Relaxed point defects in AlVO4 (Cmcm)

Each is one defect in a periodic cell, named by the atoms that it adds and removes. Nearby atoms may have rearranged, and its site needn't be the most stable one. Unless it was free, the lattice is the bulk crystal's, which may come from another functional.

One O vacancy (Al16O63V16, net moment 2 μB), relaxed in r2SCAN+rVV10:
95
Lattice="-10.9802 0 0 5.4901 -8.0236 5.794 0 16.0472 0" pbc="T T T"
Al -8.232 4.049 0.003
Al -2.748 4.049 0.003
O -5.49 1.866 0.106
O -8.198 5.941 0.114
O -2.782 5.941 0.114
O -5.49 9.899 0.131
O 0 9.909 0.127
O -8.224 13.877 0.111
O -2.756 13.877 0.111
V -8.217 -1.17 1.419
V -2.763 -1.17 1.419
O -6.748 -0.155 1.432
O -4.232 -0.155 1.432
O -1.247 -0.22 1.378
O 1.247 -0.22 1.378
V -5.49 2.859 1.425
O -6.941 3.877 1.43
O -4.039 3.877 1.43
O -9.405 3.988 1.421
O -1.575 3.988 1.421
V -8.229 6.912 1.444
V -2.751 6.912 1.444
O -1.253 7.891 1.442
O 1.253 7.891 1.442
V -5.49 10.888 1.446
V 0 10.896 1.444
O -9.478 11.865 1.44
O -6.977 11.873 1.441
O -4.003 11.873 1.441
O -1.502 11.865 1.44
O -6.736 7.895 1.457
O -4.244 7.895 1.457
V 0 3.07 1.593
O 0 1.713 2.559
O -8.233 -2.151 2.74
O -2.747 -2.151 2.74
O -5.49 1.869 2.746
O -8.199 5.927 2.764
O -2.781 5.927 2.764
O -5.49 9.906 2.773
O 0 9.905 2.759
Al -5.49 -0.001 2.889
Al 0 -0.041 2.874
Al -8.239 4.025 2.853
Al -2.742 4.025 2.853
Al -5.49 8.031 2.902
Al 0 8.027 2.888
Al -8.232 12.015 2.892
Al -2.748 12.015 2.892
O -5.49 -1.884 3.018
O 0 -1.913 3.021
O -2.73 2.122 3.01
O 2.73 2.122 3.01
O 0 6.151 3.026
O -5.49 6.146 3.064
O -2.763 10.132 3.058
O 2.763 10.132 3.058
O -4.005 -3.868 4.338
O -1.493 -3.881 4.341
O 1.493 -3.881 4.341
O 4.005 -3.868 4.338
V -5.49 -2.873 4.335
V 0 -2.895 4.344
O -6.746 0.139 4.329
O -4.234 0.139 4.329
O -1.255 0.123 4.328
O 1.255 0.123 4.328
V -2.738 1.121 4.316
V 2.738 1.121 4.316
O -3.991 4.1 4.303
O -1.487 4.146 4.322
O 1.487 4.146 4.322
O 3.991 4.1 4.303
V -5.49 5.046 4.289
V 0 5.138 4.325
O -1.266 8.166 4.35
O 1.266 8.166 4.35
O -6.705 8.168 4.412
O -4.276 8.168 4.412
V -2.761 9.149 4.379
V 2.761 9.149 4.379
O -5.49 -1.876 5.645
O 0 -1.888 5.645
O -2.734 2.108 5.638
O 2.734 2.108 5.638
O 0 6.129 5.642
O -2.801 -5.884 5.673
O 2.801 -5.884 5.673
O -5.49 5.926 5.688
Al -5.49 0.003 5.784
Al 0 -0.005 5.783
Al -2.735 3.974 5.774
Al 2.735 3.974 5.774
Al -5.49 7.719 5.787
Al 0 8.015 5.783
